Relaxed structures from a DFT study of an adlayer of SiH on Si-terminated IrSi(011) (axes b < a < c)

They can include metastable forms and reference structures, such as a clean host or a free molecule. Learned potentials proposed many of the starting structures, and made any amorphous part.

A slab (HIr48Si49), relaxed in rev-vdW-DF2 with the first 48 atoms held:
98
Lattice="13.176 0 0 -5.5698 11.9409 0 0 0 25" pbc="T T F"
Si 6.923 2.416 6
Si -0.296 2.818 6
Si 2.237 5.401 6
Si 8.194 5.803 6
Si -2.449 8.386 6
Si 3.507 8.788 6
Si 6.04 11.371 6
Si -1.179 11.774 6
Ir 0.398 0.6 6.788
Ir 4.62 2.107 6.788
Ir 8.888 3.585 6.788
Ir -0.066 5.092 6.788
Ir 4.201 6.571 6.788
Ir 8.423 8.078 6.788
Ir -0.485 9.556 6.788
Ir 3.737 11.063 6.788
Ir 6.696 0.194 7.05
Ir 10.963 1.672 7.05
Ir 2.009 3.179 7.05
Ir 6.277 4.657 7.05
Ir -2.677 6.164 7.05
Ir 1.59 7.643 7.05
Ir 5.812 9.15 7.05
Ir -3.096 10.628 7.05
Si 2.703 0.961 7.837
Si 8.66 1.364 7.837
Si 11.193 3.947 7.837
Si 3.973 4.349 7.837
Si 6.506 6.932 7.837
Si -0.713 7.334 7.837
Si 1.82 9.917 7.837
Si 7.777 10.319 7.837
Si 12.434 0.724 8.916
Si 5.215 1.126 8.916
Si 7.747 3.709 8.916
Si 0.528 4.111 8.916
Si 3.061 6.694 8.916
Si 9.018 7.096 8.916
Si -1.625 9.68 8.916
Si 4.331 10.082 8.916
Ir 10.131 0.415 9.704
Ir 1.222 1.894 9.704
Ir 5.444 3.401 9.704
Ir 9.712 4.879 9.704
Ir 0.758 6.386 9.704
Ir 5.025 7.864 9.704
Ir -3.929 9.371 9.704
Ir 0.339 10.849 9.704
Ir 7.54 1.512 9.924
Ir 2.842 4.495 9.919
Ir 7.114 5.966 9.916
Ir -1.844 7.482 9.921
Ir 6.649 10.442 9.948
Ir -2.26 11.934 9.919
Ir -1.375 2.986 9.967
Ir 2.447 8.988 9.951
Si 3.519 2.277 10.746
Si 7.332 8.23 10.749
Si 9.515 2.662 10.78
Si -1.178 5.278 10.759
Si 4.827 5.647 10.752
Si 0.146 8.629 10.757
Si 2.629 11.246 10.787
Si -4.557 11.612 10.773
Si 5.316 11.497 11.727
Si 0.114 2.144 11.921
Si 6.169 2.531 11.885
Si 8.635 5.183 11.885
Si 1.478 5.526 11.881
Si 3.98 8.169 11.896
Si -3.201 8.503 11.873
Si -0.755 11.121 11.881
Ir 6.873 0.301 12.618
Ir 2.175 3.295 12.588
Ir 6.327 4.876 12.611
Ir -2.503 6.304 12.631
Ir 1.657 7.878 12.621
Ir -3.078 10.871 12.595
Ir 11.006 1.807 12.749
Ir 4.223 1.375 12.808
Ir 8.406 2.942 12.835
Ir -0.466 4.365 12.807
Ir 3.712 5.902 12.812
Ir 8.005 7.371 12.836
Ir -0.974 8.886 12.819
Ir 5.952 9.313 12.836
Ir 3.403 10.368 12.947
Ir 7.495 11.84 13.023
Si 4.437 3.663 13.402
Si 10.388 4.086 13.442
Si -0.235 6.65 13.419
Si 1.005 10.043 13.448
Si 9.034 0.749 13.492
Si 1.898 1.107 13.468
Si 5.679 7.042 13.484
Si 8.315 9.608 13.454
Si 5.444 11.246 14.248
H 5.35 11.298 15.742

A slab (HIr48Si49), relaxed in rev-vdW-DF2 with the first 48 atoms held:
98
Lattice="13.176 0 0 -5.5698 11.9409 0 0 0 25" pbc="T T F"
Si 6.923 2.416 6
Si -0.296 2.818 6
Si 2.237 5.401 6
Si 8.194 5.803 6
Si -2.449 8.386 6
Si 3.507 8.788 6
Si 6.04 11.371 6
Si -1.179 11.774 6
Ir 0.398 0.6 6.788
Ir 4.62 2.107 6.788
Ir 8.888 3.585 6.788
Ir -0.066 5.092 6.788
Ir 4.201 6.571 6.788
Ir 8.423 8.078 6.788
Ir -0.485 9.556 6.788
Ir 3.737 11.063 6.788
Ir 6.696 0.194 7.05
Ir 10.963 1.672 7.05
Ir 2.009 3.179 7.05
Ir 6.277 4.657 7.05
Ir -2.677 6.164 7.05
Ir 1.59 7.643 7.05
Ir 5.812 9.15 7.05
Ir -3.096 10.628 7.05
Si 2.703 0.961 7.837
Si 8.66 1.364 7.837
Si 11.193 3.947 7.837
Si 3.973 4.349 7.837
Si 6.506 6.932 7.837
Si -0.713 7.334 7.837
Si 1.82 9.917 7.837
Si 7.777 10.319 7.837
Si 12.434 0.724 8.916
Si 5.215 1.126 8.916
Si 7.747 3.709 8.916
Si 0.528 4.111 8.916
Si 3.061 6.694 8.916
Si 9.018 7.096 8.916
Si -1.625 9.68 8.916
Si 4.331 10.082 8.916
Ir 10.131 0.415 9.704
Ir 1.222 1.894 9.704
Ir 5.444 3.401 9.704
Ir 9.712 4.879 9.704
Ir 0.758 6.386 9.704
Ir 5.025 7.864 9.704
Ir -3.929 9.371 9.704
Ir 0.339 10.849 9.704
Ir 7.526 1.507 9.915
Ir -1.38 2.963 9.908
Ir 2.844 4.497 9.917
Ir 7.111 5.973 9.928
Ir -1.848 7.478 9.884
Ir 2.428 8.945 9.918
Ir 6.642 10.459 9.916
Ir -2.26 11.932 9.919
Si 3.512 2.277 10.734
Si 9.523 2.639 10.749
Si -1.146 5.241 10.699
Si 0.133 8.617 10.735
Si 2.632 11.232 10.741
Si 4.824 5.628 10.762
Si 7.335 8.232 10.76
Si -4.556 11.606 10.75
Si 8.568 5.091 11.843
Si 0.075 2.139 11.897
Si 6.12 2.494 11.879
Si 1.412 5.468 11.892
Si 3.909 8.095 11.884
Si -3.272 8.495 11.858
Si -0.775 11.099 11.883
Si 5.262 11.455 11.891
Ir -2.572 6.301 12.432
Ir 6.851 0.273 12.592
Ir 10.955 1.847 12.628
Ir 2.137 3.27 12.564
Ir 6.278 4.824 12.619
Ir 1.592 7.798 12.593
Ir 6.011 9.2 12.555
Ir -3.084 10.796 12.609
Ir 4.179 1.34 12.793
Ir 8.352 2.87 12.753
Ir -0.582 4.32 12.79
Ir 3.67 5.859 12.818
Ir -1.013 8.847 12.784
Ir 3.325 10.281 12.785
Ir 7.492 11.823 12.814
Ir 8.005 7.265 13.075
Si 9.094 0.631 13.424
Si 1.851 1.062 13.415
Si 4.392 3.616 13.422
Si -0.323 6.593 13.394
Si 0.973 9.997 13.396
Si 5.648 7.009 13.452
Si 8.223 9.599 13.472
Si 10.275 4.051 13.651
Si 9.493 6.096 14.575
H -3.096 6.726 15.811

A slab (HIr48Si49), relaxed in rev-vdW-DF2 with the first 48 atoms held:
98
Lattice="13.176 0 0 -5.5698 11.9409 0 0 0 25" pbc="T T F"
Si 6.923 2.416 6
Si -0.296 2.818 6
Si 2.237 5.401 6
Si 8.194 5.803 6
Si -2.449 8.386 6
Si 3.507 8.788 6
Si 6.04 11.371 6
Si -1.179 11.774 6
Ir 0.398 0.6 6.788
Ir 4.62 2.107 6.788
Ir 8.888 3.585 6.788
Ir -0.066 5.092 6.788
Ir 4.201 6.571 6.788
Ir 8.423 8.078 6.788
Ir -0.485 9.556 6.788
Ir 3.737 11.063 6.788
Ir 6.696 0.194 7.05
Ir 10.963 1.672 7.05
Ir 2.009 3.179 7.05
Ir 6.277 4.657 7.05
Ir -2.677 6.164 7.05
Ir 1.59 7.643 7.05
Ir 5.812 9.15 7.05
Ir -3.096 10.628 7.05
Si 2.703 0.961 7.837
Si 8.66 1.364 7.837
Si 11.193 3.947 7.837
Si 3.973 4.349 7.837
Si 6.506 6.932 7.837
Si -0.713 7.334 7.837
Si 1.82 9.917 7.837
Si 7.777 10.319 7.837
Si 12.434 0.724 8.916
Si 5.215 1.126 8.916
Si 7.747 3.709 8.916
Si 0.528 4.111 8.916
Si 3.061 6.694 8.916
Si 9.018 7.096 8.916
Si -1.625 9.68 8.916
Si 4.331 10.082 8.916
Ir 10.131 0.415 9.704
Ir 1.222 1.894 9.704
Ir 5.444 3.401 9.704
Ir 9.712 4.879 9.704
Ir 0.758 6.386 9.704
Ir 5.025 7.864 9.704
Ir -3.929 9.371 9.704
Ir 0.339 10.849 9.704
Ir 7.524 1.505 9.913
Ir -1.38 2.97 9.918
Ir 2.837 4.487 9.917
Ir 7.112 5.965 9.92
Ir -1.853 7.47 9.905
Ir 2.424 8.949 9.921
Ir 6.645 10.471 9.949
Ir -2.253 11.93 9.905
Si 3.509 2.27 10.731
Si -1.173 5.252 10.733
Si 4.818 5.634 10.74
Si 7.339 8.244 10.735
Si 0.122 8.621 10.733
Si 2.617 11.23 10.736
Si -4.522 11.592 10.697
Si 9.502 2.65 10.752
Si 5.21 11.449 11.839
Si 0.07 2.102 11.888
Si 6.116 2.476 11.881
Si 8.574 5.103 11.881
Si 1.429 5.454 11.88
Si 3.861 8.085 11.869
Si -3.28 8.442 11.865
Si -0.794 11.073 11.867
Ir -3.118 10.77 12.535
Ir 6.817 0.265 12.58
Ir 10.949 1.83 12.618
Ir 2.125 3.223 12.568
Ir 6.267 4.811 12.596
Ir -2.548 6.235 12.564
Ir 1.571 7.8 12.582
Ir 5.863 9.187 12.577
Ir 4.161 1.315 12.783
Ir 8.348 2.868 12.805
Ir -0.511 4.31 12.793
Ir 3.662 5.838 12.79
Ir 7.978 7.303 12.781
Ir -1.033 8.834 12.786
Ir 3.281 10.299 12.807
Ir 7.452 11.779 12.789
Si 9.062 0.632 13.42
Si 1.826 0.995 13.439
Si 4.38 3.591 13.4
Si 10.329 4.029 13.419
Si -0.3 6.591 13.407
Si 5.649 6.988 13.417
Si 0.944 9.992 13.418
Si 8.472 9.465 13.78
Si 6.444 10.434 14.474
H 5.787 10.655 15.802

A slab (H4Ir48Si52), relaxed in rev-vdW-DF2 with the first 48 atoms held:
104
Lattice="13.176 0 0 -5.5698 11.9409 0 0 0 25" pbc="T T F"
Si 6.923 2.416 6
Si -0.296 2.818 6
Si 2.237 5.401 6
Si 8.194 5.803 6
Si -2.449 8.386 6
Si 3.507 8.788 6
Si 6.04 11.371 6
Si -1.179 11.774 6
Ir 0.398 0.6 6.788
Ir 4.62 2.107 6.788
Ir 8.888 3.585 6.788
Ir -0.066 5.092 6.788
Ir 4.201 6.571 6.788
Ir 8.423 8.078 6.788
Ir -0.485 9.556 6.788
Ir 3.737 11.063 6.788
Ir 6.696 0.194 7.05
Ir 10.963 1.672 7.05
Ir 2.009 3.179 7.05
Ir 6.277 4.657 7.05
Ir -2.677 6.164 7.05
Ir 1.59 7.643 7.05
Ir 5.812 9.15 7.05
Ir -3.096 10.628 7.05
Si 2.703 0.961 7.837
Si 8.66 1.364 7.837
Si 11.193 3.947 7.837
Si 3.973 4.349 7.837
Si 6.506 6.932 7.837
Si -0.713 7.334 7.837
Si 1.82 9.917 7.837
Si 7.777 10.319 7.837
Si 12.434 0.724 8.916
Si 5.215 1.126 8.916
Si 7.747 3.709 8.916
Si 0.528 4.111 8.916
Si 3.061 6.694 8.916
Si 9.018 7.096 8.916
Si -1.625 9.68 8.916
Si 4.331 10.082 8.916
Ir 10.131 0.415 9.704
Ir 1.222 1.894 9.704
Ir 5.444 3.401 9.704
Ir 9.712 4.879 9.704
Ir 0.758 6.386 9.704
Ir 5.025 7.864 9.704
Ir -3.929 9.371 9.704
Ir 0.339 10.849 9.704
Ir 7.516 1.504 9.907
Ir 7.114 5.955 9.915
Ir -1.857 7.474 9.907
Ir -2.258 11.925 9.915
Ir -1.367 3.01 10.019
Ir 2.857 4.486 10.024
Ir 2.436 8.981 10.019
Ir 6.66 10.457 10.024
Si 3.533 2.247 10.722
Si 9.482 2.666 10.725
Si -1.21 5.305 10.711
Si 4.858 5.631 10.721
Si 7.336 8.217 10.721
Si 0.109 8.636 10.724
Si 2.594 11.275 10.711
Si -4.515 11.602 10.721
Si 1.387 5.403 11.789
Si 5.19 11.374 11.789
Si 0.123 2.051 11.854
Si 6.12 2.434 11.873
Si 8.574 5.071 11.881
Si 3.925 8.021 11.854
Si -3.253 8.405 11.873
Si -0.799 11.042 11.881
Ir 6.813 0.217 12.604
Ir 6.254 4.783 12.582
Ir -2.56 6.187 12.603
Ir -3.118 10.753 12.581
Ir 10.979 1.719 12.671
Ir 1.606 7.689 12.672
Ir 4.134 1.307 12.794
Ir 8.367 2.807 12.796
Ir -0.564 4.195 12.785
Ir 7.937 7.278 12.794
Ir -1.006 8.777 12.796
Ir 3.239 10.166 12.785
Ir 2.047 3.215 12.892
Ir 3.626 5.758 12.905
Ir 5.851 9.186 12.889
Ir 7.43 11.729 12.905
Si 4.446 3.533 13.446
Si 8.249 9.503 13.446
Si 9.018 0.572 13.472
Si 1.832 0.943 13.498
Si 10.287 3.993 13.474
Si -0.355 6.543 13.472
Si 5.635 6.913 13.498
Si 0.915 9.963 13.474
Si 11.472 0.489 14.648
Si 2.1 6.46 14.649
Si 0.945 4.376 14.66
Si 4.748 10.346 14.658
H 11.785 1.134 15.966
H 0.576 3.797 15.996
H 2.413 7.105 15.966
H 4.381 9.767 15.995

A slab (H4Ir48Si52), relaxed in rev-vdW-DF2 with the first 48 atoms held:
104
Lattice="13.176 0 0 -5.5698 11.9409 0 0 0 25" pbc="T T F"
Si 6.923 2.416 6
Si -0.296 2.818 6
Si 2.237 5.401 6
Si 8.194 5.803 6
Si -2.449 8.386 6
Si 3.507 8.788 6
Si 6.04 11.371 6
Si -1.179 11.774 6
Ir 0.398 0.6 6.788
Ir 4.62 2.107 6.788
Ir 8.888 3.585 6.788
Ir -0.066 5.092 6.788
Ir 4.201 6.571 6.788
Ir 8.423 8.078 6.788
Ir -0.485 9.556 6.788
Ir 3.737 11.063 6.788
Ir 6.696 0.194 7.05
Ir 10.963 1.672 7.05
Ir 2.009 3.179 7.05
Ir 6.277 4.657 7.05
Ir -2.677 6.164 7.05
Ir 1.59 7.643 7.05
Ir 5.812 9.15 7.05
Ir -3.096 10.628 7.05
Si 2.703 0.961 7.837
Si 8.66 1.364 7.837
Si 11.193 3.947 7.837
Si 3.973 4.349 7.837
Si 6.506 6.932 7.837
Si -0.713 7.334 7.837
Si 1.82 9.917 7.837
Si 7.777 10.319 7.837
Si 12.434 0.724 8.916
Si 5.215 1.126 8.916
Si 7.747 3.709 8.916
Si 0.528 4.111 8.916
Si 3.061 6.694 8.916
Si 9.018 7.096 8.916
Si -1.625 9.68 8.916
Si 4.331 10.082 8.916
Ir 10.131 0.415 9.704
Ir 1.222 1.894 9.704
Ir 5.444 3.401 9.704
Ir 9.712 4.879 9.704
Ir 0.758 6.386 9.704
Ir 5.025 7.864 9.704
Ir -3.929 9.371 9.704
Ir 0.339 10.849 9.704
Ir -1.376 2.977 9.949
Ir 2.832 4.496 9.919
Ir -1.847 7.478 9.932
Ir 3.34 0.036 9.983
Ir 7.538 1.509 10.003
Ir 7.093 5.946 9.96
Ir 2.446 8.982 9.981
Ir 6.66 10.451 10.02
Si 3.493 2.317 10.713
Si 9.51 2.68 10.706
Si -1.175 5.268 10.727
Si 4.804 5.639 10.719
Si 7.324 8.221 10.716
Si 0.154 8.602 10.743
Si 2.61 11.25 10.706
Si -4.513 11.604 10.729
Si 6.092 2.422 11.794
Si 5.178 11.35 11.774
Si 0.101 2.074 11.855
Si 8.568 5.09 11.863
Si 1.439 5.416 11.893
Si 3.924 8.026 11.873
Si -3.281 8.417 11.872
Si -0.774 10.994 11.867
Ir 10.953 1.742 12.569
Ir 2.134 3.171 12.604
Ir -2.58 6.192 12.581
Ir 1.593 7.725 12.628
Ir -3.142 10.749 12.601
Ir 6.322 4.709 12.709
Ir 4.148 1.209 12.804
Ir -0.54 4.25 12.755
Ir 3.706 5.769 12.795
Ir 7.909 7.285 12.787
Ir -1.034 8.762 12.771
Ir 3.22 10.187 12.791
Ir 6.749 0.216 12.881
Ir 8.341 2.764 12.917
Ir 5.844 9.22 12.915
Ir 7.398 11.756 12.897
Si 10.321 3.991 13.426
Si -0.3 6.52 13.403
Si 9.079 0.545 13.527
Si 1.815 0.981 13.479
Si 4.342 3.544 13.468
Si 5.618 6.936 13.509
Si 8.236 9.511 13.454
Si 0.914 9.878 13.515
Si 11.454 0.568 14.613
Si 5.667 1.376 14.664
Si 6.821 3.461 14.669
Si 4.755 10.398 14.663
H 11.69 1.272 15.914
H 5.303 0.784 15.996
H 7.147 4.096 15.988
H 4.369 9.896 16.023

A slab (H8Ir48Si56), relaxed in rev-vdW-DF2 with the first 48 atoms held:
112
Lattice="13.176 0 0 -5.5698 11.9409 0 0 0 25" pbc="T T F"
Si 6.923 2.416 6
Si -0.296 2.818 6
Si 2.237 5.401 6
Si 8.194 5.803 6
Si -2.449 8.386 6
Si 3.507 8.788 6
Si 6.04 11.371 6
Si -1.179 11.774 6
Ir 0.398 0.6 6.788
Ir 4.62 2.107 6.788
Ir 8.888 3.585 6.788
Ir -0.066 5.092 6.788
Ir 4.201 6.571 6.788
Ir 8.423 8.078 6.788
Ir -0.485 9.556 6.788
Ir 3.737 11.063 6.788
Ir 6.696 0.194 7.05
Ir 10.963 1.672 7.05
Ir 2.009 3.179 7.05
Ir 6.277 4.657 7.05
Ir -2.677 6.164 7.05
Ir 1.59 7.643 7.05
Ir 5.812 9.15 7.05
Ir -3.096 10.628 7.05
Si 2.703 0.961 7.837
Si 8.66 1.364 7.837
Si 11.193 3.947 7.837
Si 3.973 4.349 7.837
Si 6.506 6.932 7.837
Si -0.713 7.334 7.837
Si 1.82 9.917 7.837
Si 7.777 10.319 7.837
Si 12.434 0.724 8.916
Si 5.215 1.126 8.916
Si 7.747 3.709 8.916
Si 0.528 4.111 8.916
Si 3.061 6.694 8.916
Si 9.018 7.096 8.916
Si -1.625 9.68 8.916
Si 4.331 10.082 8.916
Ir 10.131 0.415 9.704
Ir 1.222 1.894 9.704
Ir 5.444 3.401 9.704
Ir 9.712 4.879 9.704
Ir 0.758 6.386 9.704
Ir 5.025 7.864 9.704
Ir -3.929 9.371 9.704
Ir 0.339 10.849 9.704
Ir 3.318 0.019 10.03
Ir 7.539 1.505 10.001
Ir -1.369 3.004 10.03
Ir 2.853 4.49 10.002
Ir 7.121 5.99 10.03
Ir -1.834 7.475 10.001
Ir 2.434 8.975 10.03
Ir 6.656 10.46 10.002
Si 3.516 2.302 10.707
Si -1.171 5.288 10.707
Si 7.319 8.273 10.707
Si 2.633 11.258 10.707
Si 9.519 2.652 10.772
Si 4.833 5.637 10.772
Si 0.146 8.623 10.772
Si -4.54 11.608 10.771
Si 6.13 2.491 11.79
Si 1.443 5.476 11.79
Si -3.243 8.461 11.79
Si 5.246 11.446 11.79
Si 0.165 2.083 11.86
Si 8.655 5.068 11.86
Si 3.968 8.053 11.86
Si -0.718 11.038 11.86
Ir 11.041 1.748 12.736
Ir 6.355 4.733 12.736
Ir 1.668 7.719 12.736
Ir -3.018 10.704 12.736
Ir 4.121 1.264 12.81
Ir -0.565 4.249 12.811
Ir 7.924 7.234 12.81
Ir 3.238 10.22 12.811
Ir 6.771 0.298 12.86
Ir 2.084 3.283 12.86
Ir -2.602 6.268 12.86
Ir 5.887 9.253 12.861
Ir 8.42 2.837 13.036
Ir 3.733 5.822 13.035
Ir -0.953 8.808 13.035
Ir 7.536 11.793 13.034
Si 9.114 0.569 13.509
Si 4.428 3.554 13.509
Si -0.259 6.54 13.509
Si 8.231 9.524 13.509
Si 1.878 1.02 13.601
Si 10.367 4.006 13.602
Si 5.681 6.99 13.601
Si 0.995 9.976 13.601
Si 11.501 0.509 14.725
Si 5.675 1.393 14.671
Si 6.814 3.494 14.726
Si 0.988 4.379 14.672
Si 2.128 6.479 14.725
Si 9.478 7.364 14.672
Si -2.559 9.464 14.726
Si 4.791 10.35 14.672
H 5.33 0.814 16.014
H 0.644 3.8 16.015
H 9.134 6.785 16.014
H 4.447 9.771 16.015
H 11.702 1.158 16.063
H 7.013 4.143 16.064
H 2.328 7.128 16.063
H -2.359 10.114 16.063

A slab (H8Ir48Si56), relaxed in rev-vdW-DF2 with the first 48 atoms held:
112
Lattice="13.176 0 0 -5.5698 11.9409 0 0 0 25" pbc="T T F"
Si 6.923 2.416 6
Si -0.296 2.818 6
Si 2.237 5.401 6
Si 8.194 5.803 6
Si -2.449 8.386 6
Si 3.507 8.788 6
Si 6.04 11.371 6
Si -1.179 11.774 6
Ir 0.398 0.6 6.788
Ir 4.62 2.107 6.788
Ir 8.888 3.585 6.788
Ir -0.066 5.092 6.788
Ir 4.201 6.571 6.788
Ir 8.423 8.078 6.788
Ir -0.485 9.556 6.788
Ir 3.737 11.063 6.788
Ir 6.696 0.194 7.05
Ir 10.963 1.672 7.05
Ir 2.009 3.179 7.05
Ir 6.277 4.657 7.05
Ir -2.677 6.164 7.05
Ir 1.59 7.643 7.05
Ir 5.812 9.15 7.05
Ir -3.096 10.628 7.05
Si 2.703 0.961 7.837
Si 8.66 1.364 7.837
Si 11.193 3.947 7.837
Si 3.973 4.349 7.837
Si 6.506 6.932 7.837
Si -0.713 7.334 7.837
Si 1.82 9.917 7.837
Si 7.777 10.319 7.837
Si 12.434 0.724 8.916
Si 5.215 1.126 8.916
Si 7.747 3.709 8.916
Si 0.528 4.111 8.916
Si 3.061 6.694 8.916
Si 9.018 7.096 8.916
Si -1.625 9.68 8.916
Si 4.331 10.082 8.916
Ir 10.131 0.415 9.704
Ir 1.222 1.894 9.704
Ir 5.444 3.401 9.704
Ir 9.712 4.879 9.704
Ir 0.758 6.386 9.704
Ir 5.025 7.864 9.704
Ir -3.929 9.371 9.704
Ir 0.339 10.849 9.704
Ir 3.33 0.026 10.002
Ir 7.538 1.5 10.01
Ir -1.363 3.004 10.028
Ir 2.851 4.501 10.016
Ir 7.104 5.956 9.971
Ir -1.842 7.482 9.952
Ir 2.426 8.961 10.047
Ir 6.657 10.455 10.03
Si 3.506 2.303 10.696
Si 9.514 2.656 10.743
Si -1.154 5.297 10.702
Si 4.835 5.647 10.721
Si 7.303 8.242 10.723
Si 2.617 11.248 10.704
Si -4.527 11.603 10.724
Si 0.128 8.61 10.76
Si 6.092 2.42 11.781
Si 8.558 5.046 11.846
Si 1.376 5.444 11.806
Si -3.34 8.416 11.794
Si -0.73 10.996 11.846
Si 5.184 11.373 11.783
Si 0.123 2.022 11.85
Si 3.926 8.018 11.869
Ir -2.635 6.186 12.554
Ir -3.034 10.68 12.598
Ir 10.994 1.708 12.665
Ir 6.306 4.701 12.675
Ir 7.892 7.253 12.747
Ir 4.112 1.225 12.778
Ir 2.044 3.178 12.835
Ir -0.565 4.218 12.795
Ir 1.628 7.66 12.798
Ir 3.205 10.191 12.798
Ir 6.732 0.232 12.906
Ir 3.675 5.728 12.924
Ir -0.984 8.759 12.899
Ir 5.828 9.192 12.91
Ir 7.458 11.664 12.914
Ir 8.36 2.786 12.983
Si 9.089 0.534 13.52
Si 1.829 0.902 13.52
Si 4.388 3.501 13.502
Si 10.34 3.973 13.502
Si 5.638 6.922 13.537
Si 0.953 9.895 13.594
Si -0.286 6.479 13.738
Si 8.229 9.446 13.68
Si 11.516 0.469 14.645
Si 5.623 1.383 14.669
Si 6.779 3.482 14.68
Si 0.985 4.278 14.664
Si 2.174 6.35 14.713
Si -2.296 7.182 14.703
Si -2.782 9.521 14.699
Si 4.74 10.338 14.676
H -2.401 10.272 15.941
H 5.248 0.849 16.022
H 11.799 1.114 15.969
H 0.627 3.664 15.988
H 6.996 4.145 16.007
H 4.375 9.807 16.032
H -2.615 6.602 16.052
H 2.498 6.945 16.053

A slab (H8Ir48Si56), relaxed in rev-vdW-DF2 with the first 48 atoms held:
112
Lattice="13.176 0 0 -5.5698 11.9409 0 0 0 25" pbc="T T F"
Si 6.923 2.416 6
Si -0.296 2.818 6
Si 2.237 5.401 6
Si 8.194 5.803 6
Si -2.449 8.386 6
Si 3.507 8.788 6
Si 6.04 11.371 6
Si -1.179 11.774 6
Ir 0.398 0.6 6.788
Ir 4.62 2.107 6.788
Ir 8.888 3.585 6.788
Ir -0.066 5.092 6.788
Ir 4.201 6.571 6.788
Ir 8.423 8.078 6.788
Ir -0.485 9.556 6.788
Ir 3.737 11.063 6.788
Ir 6.696 0.194 7.05
Ir 10.963 1.672 7.05
Ir 2.009 3.179 7.05
Ir 6.277 4.657 7.05
Ir -2.677 6.164 7.05
Ir 1.59 7.643 7.05
Ir 5.812 9.15 7.05
Ir -3.096 10.628 7.05
Si 2.703 0.961 7.837
Si 8.66 1.364 7.837
Si 11.193 3.947 7.837
Si 3.973 4.349 7.837
Si 6.506 6.932 7.837
Si -0.713 7.334 7.837
Si 1.82 9.917 7.837
Si 7.777 10.319 7.837
Si 12.434 0.724 8.916
Si 5.215 1.126 8.916
Si 7.747 3.709 8.916
Si 0.528 4.111 8.916
Si 3.061 6.694 8.916
Si 9.018 7.096 8.916
Si -1.625 9.68 8.916
Si 4.331 10.082 8.916
Ir 10.131 0.415 9.704
Ir 1.222 1.894 9.704
Ir 5.444 3.401 9.704
Ir 9.712 4.879 9.704
Ir 0.758 6.386 9.704
Ir 5.025 7.864 9.704
Ir -3.929 9.371 9.704
Ir 0.339 10.849 9.704
Ir 3.327 0.02 10.02
Ir 7.54 1.503 10.005
Ir -1.388 2.986 10.021
Ir 2.854 4.502 9.996
Ir 7.118 5.983 10.03
Ir -1.83 7.481 10.042
Ir 2.426 8.958 9.991
Ir 6.668 10.492 9.99
Si 3.509 2.307 10.7
Si 9.506 2.651 10.744
Si -1.171 5.263 10.737
Si 4.841 5.641 10.73
Si 7.3 8.281 10.702
Si 0.169 8.63 10.737
Si 2.632 11.227 10.749
Si -4.519 11.617 10.705
Si 0.096 2.05 11.793
Si 6.074 2.465 11.794
Si 1.398 5.46 11.842
Si 3.894 8.011 11.804
Si -3.344 8.406 11.79
Si 5.176 11.422 11.84
Si 8.584 5.04 11.852
Si -0.744 10.969 11.879
Ir 5.857 9.218 12.625
Ir 2.044 3.229 12.693
Ir -3.086 10.664 12.686
Ir 6.726 0.243 12.777
Ir 4.084 1.22 12.776
Ir 6.298 4.702 12.771
Ir 3.635 5.743 12.816
Ir -2.661 6.213 12.847
Ir 7.87 7.195 12.796
Ir 1.609 7.722 12.81
Ir 7.438 11.706 12.799
Ir 10.994 1.717 12.862
Ir -1.062 8.722 12.857
Ir 3.221 10.199 12.939
Ir 8.361 2.779 12.972
Ir -0.565 4.269 12.951
Si 9.056 0.519 13.512
Si 4.33 3.523 13.52
Si 10.278 3.985 13.527
Si -0.294 6.537 13.488
Si 8.118 9.513 13.543
Si 1.829 0.941 13.551
Si 5.588 6.967 13.608
Si 0.902 9.94 13.797
Si 5.655 1.308 14.622
Si 4.548 9.044 14.646
Si -2.563 9.412 14.646
Si 12.493 1.213 14.66
Si 0.737 3.123 14.681
Si 6.765 3.414 14.711
Si 2.986 7.136 14.747
Si 9.41 7.353 14.65
H 0.773 10.008 15.292
H 5.321 0.676 15.943
H 5.059 9.621 15.935
H 12.114 0.653 16.002
H 1.221 3.639 16.003
H 9.076 6.763 15.991
H -2.261 10.054 15.968
H 7.029 4.025 16.055
